Relaxed crystal structures

UNiBi2 (P4/nmm), relaxed in r2SCAN:
{"group": "P4/nmm", "origin": 2, "cell": {"a": 4.56, "c": 9.36}, "sites": [["U", "2c", 0.25, 0.25, 0.2778], ["Ni", "2b", 0.75, 0.25, 0.5], ["Bi", "2a", 0.75, 0.25, 0], ["Bi", "2c", 0.25, 0.25, 0.6503]]}

UNiBi2 (P4/nmm), relaxed in PBEsol:
{"group": "P4/nmm", "origin": 2, "cell": {"a": 4.49, "c": 8.912}, "sites": [["U", "2c", 0.25, 0.25, 0.2892], ["Ni", "2b", 0.75, 0.25, 0.5], ["Bi", "2a", 0.75, 0.25, 0], ["Bi", "2c", 0.25, 0.25, 0.6697]]}

Hf5Ni2Bi (I4/mcm), relaxed in r2SCAN:
{"group": "I4/mcm", "cell": {"a": 7.105, "c": 12.623}, "sites": [["Hf", "4c", 0, 0, 0], ["Hf", "16l", 0.156, 0.656, 0.1301], ["Ni", "8h", 0.3713, 0.8713, 0], ["Bi", "4a", 0, 0, 0.25]]}

Hf2Ni2Bi (P4/mbm), relaxed in r2SCAN:
{"group": "P4/mbm", "cell": {"a": 6.907, "c": 3.661}, "sites": [["Hf", "4h", 0.1617, 0.6617, 0.5], ["Ni", "4g", 0.3764, 0.8764, 0], ["Bi", "2a", 0, 0, 0]]}

Ta3Ni4Bi2 (I4/mmm), relaxed in r2SCAN:
{"group": "I4/mmm", "cell": {"a": 3.145, "c": 32.288}, "sites": [["Ta", "2a", 0, 0, 0], ["Ta", "4e", 0, 0, 0.3791], ["Ni", "4e", 0, 0, 0.0801], ["Ni", "4e", 0, 0, 0.4592], ["Bi", "4e", 0, 0, 0.1904]]}

TaNiBi (Pmma), relaxed in r2SCAN:
{"group": "Pmma", "cell": {"a": 3.884, "b": 3.181, "c": 10.209}, "sites": [["Ni", "2e", 0.25, 0, 0.0669], ["Ta", "2f", 0.75, 0.5, 0.132], ["Bi", "2e", 0.25, 0, 0.3296]]}

U2Ni2Bi (P4/mbm), relaxed in r2SCAN:
{"group": "P4/mbm", "cell": {"a": 7.373, "c": 3.782}, "sites": [["U", "4h", 0.166, 0.666, 0.5], ["Ni", "4g", 0.3776, 0.8776, 0], ["Bi", "2a", 0, 0, 0]]}

Hf2Ni2Bi (Cmmm), relaxed in r2SCAN:
{"group": "Cmmm", "cell": {"a": 4.054, "b": 13.235, "c": 3.383}, "sites": [["Bi", "2a", 0, 0, 0], ["Ni", "4i", 0, 0.1991, 0], ["Hf", "4j", 0, 0.3493, 0.5]]}

U3Ni3Bi4 (I-43d), relaxed in PBEsol:
{"group": "I-43d", "cell": {"a": 9.466}, "sites": [["U", "12a", 0.375, 0, 0.25], ["Ni", "12b", 0.875, 0, 0.25], ["Bi", "16c", 0.0845, 0.0845, 0.0845]]}
